Relaxed structures: Pa-3 CuS2(100) on P4/nmm LaOCl(001)

1 cell of CuS2(100) on 2 of LaOCl(001), with [001] along [110]; the film is strained by +0.6% and +0.6% in the plane and −0.4% along its normal. The learned potential PET-MAD placed the film on the substrate, for up to three pairs of terminations. DFT then relaxed up to 6 Å on each side of the interface, with the rest of the substrate held and the rest of the film rigid, and the same atoms of each slab alone.

The interface (12 Cl, 8 Cu, 12 La, 12 O and 16 S atoms), relaxed in r2SCAN+rVV10:
60
Lattice="4.0991 4.0991 0 -4.0991 4.0991 0 0 0 44.8" pbc="T T F"
Cl -2.051 4.102 7.013
Cl 2.048 4.102 7.013
La 0.003 2.049 8.426
La 0.003 6.148 8.426
O -2.045 2.05 9.638
O -4.094 4.1 9.641
O 0.005 4.1 9.641
O -2.045 6.149 9.638
La -2.047 4.101 10.848
La 2.052 4.101 10.848
Cl 0 2.05 12.201
Cl 0 6.149 12.201
Cl -2.05 4.099 14.004
Cl 2.05 4.099 14.004
La 0 2.05 15.335
La 0 6.149 15.335
O 0 0 16.547
O -2.05 2.05 16.547
O 2.05 2.05 16.547
O 0 4.099 16.547
La -2.05 4.099 17.759
La 2.05 4.099 17.759
Cl 0 2.05 19.09
Cl 0 6.149 19.09
Cl -2.05 4.099 20.893
Cl 2.05 4.099 20.893
La 0 2.049 22.227
La 0 6.148 22.227
O -2.049 2.049 23.422
O 0 4.099 23.422
O -2.05 6.148 23.457
O 0 8.197 23.457
La -2.049 4.096 24.654
La 2.047 4.099 24.654
Cl -0.1 2.169 25.989
Cl 0.12 6.048 25.989
S 2.525 3.747 28.017
S -2.399 4.572 28.017
Cu -0.352 1.623 28.661
Cu -0.424 5.794 28.662
S -2.405 2.856 29.114
S 0.809 3.742 29.113
S -0.413 0.782 30.902
S -1.266 5.734 30.903
Cu -2.462 3.669 31.437
Cu 1.622 3.684 31.439
S -0.421 2.443 32.053
S 0.395 5.724 32.055
S 2.452 3.668 33.715
S -2.48 4.497 33.711
Cu -0.415 1.595 34.335
Cu -0.457 5.729 34.335
S -2.482 2.804 34.831
S 0.759 3.662 34.836
S -0.369 0.836 36.731
S -1.212 5.778 36.731
Cu -2.344 3.638 36.999
Cu 1.588 3.804 37.001
S -0.343 2.578 37.792
S 0.53 5.804 37.792

The strained slab of Pa-3 CuS2(100) alone (8 Cu and 16 S atoms), relaxed in r2SCAN+rVV10:
24
Lattice="4.0991 4.0991 0 -4.0991 4.0991 0 0 0 23.04" pbc="T T F"
S 2.594 3.734 6.624
S -2.412 4.64 6.624
Cu -0.315 1.591 7.367
Cu -0.455 5.83 7.366
S -2.418 2.885 7.684
S 0.838 3.728 7.683
S -0.431 0.763 9.563
S -1.283 5.715 9.562
Cu -2.473 3.651 10.079
Cu 1.605 3.672 10.08
S -0.433 2.444 10.693
S 0.397 5.711 10.694
S 2.451 3.664 12.364
S -2.48 4.493 12.36
Cu -0.416 1.592 12.984
Cu -0.457 5.726 12.985
S -2.483 2.801 13.48
S 0.759 3.659 13.485
S -0.369 0.833 15.381
S -1.213 5.775 15.38
Cu -2.345 3.634 15.649
Cu 1.588 3.8 15.651
S -0.344 2.575 16.442
S 0.529 5.801 16.442
